Relaxed structures: LiBaGaP2

A uniaxial stress strained LiBaGaP2 along [001]. Positive strain is tensile. The atoms and the rest of the lattice relaxed, so that the only stress is the imposed one.

LiBaGaP2 (I-4m2), relaxed in PBEsol (VASP):
{"group": "I-4m2", "cell": {"a": 3.972, "c": 13.071}, "sites": [["Ba", "2b", 0, 0, 0.5], ["Ga", "2d", 0, 0.5, 0.75], ["Li", "2c", 0, 0.5, 0.25], ["P", "4e", 0, 0, 0.1396]]}

LiBaGaP2 (I-4m2), -2% uniaxial strain along [001], relaxed in PBEsol (VASP):
{"group": "I-4m2", "cell": {"a": 3.991, "c": 12.81}, "sites": [["Ba", "2b", 0, 0, 0.5], ["Ga", "2d", 0, 0.5, 0.75], ["Li", "2c", 0, 0.5, 0.25], ["P", "4e", 0, 0, 0.1388]]}

LiBaGaP2 (I-4m2), -1% uniaxial strain along [001], relaxed in PBEsol (VASP):
{"group": "I-4m2", "cell": {"a": 3.982, "c": 12.94}, "sites": [["Ba", "2b", 0, 0, 0.5], ["Ga", "2d", 0, 0.5, 0.75], ["Li", "2c", 0, 0.5, 0.25], ["P", "4e", 0, 0, 0.1392]]}

LiBaGaP2 (I-4m2), +1% uniaxial strain along [001], relaxed in PBEsol (VASP):
{"group": "I-4m2", "cell": {"a": 3.964, "c": 13.202}, "sites": [["Ba", "2b", 0, 0, 0.5], ["Ga", "2d", 0, 0.5, 0.75], ["Li", "2c", 0, 0.5, 0.25], ["P", "4e", 0, 0, 0.14]]}

LiBaGaP2 (I-4m2), +2% uniaxial strain along [001], relaxed in PBEsol (VASP):
{"group": "I-4m2", "cell": {"a": 3.956, "c": 13.332}, "sites": [["Ba", "2b", 0, 0, 0.5], ["Ga", "2d", 0, 0.5, 0.75], ["Li", "2c", 0, 0.5, 0.25], ["P", "4e", 0, 0, 0.1405]]}

LiBaGaP2 (I-4m2), +2% uniaxial strain along [001], other dimensions held, relaxed in PBEsol (VASP):
{"group": "I-4m2", "cell": {"a": 3.972, "c": 13.332}, "sites": [["Ba", "2b", 0, 0, 0.5], ["Ga", "2d", 0, 0.5, 0.75], ["Li", "2c", 0, 0.5, 0.25], ["P", "4e", 0, 0, 0.1406]]}
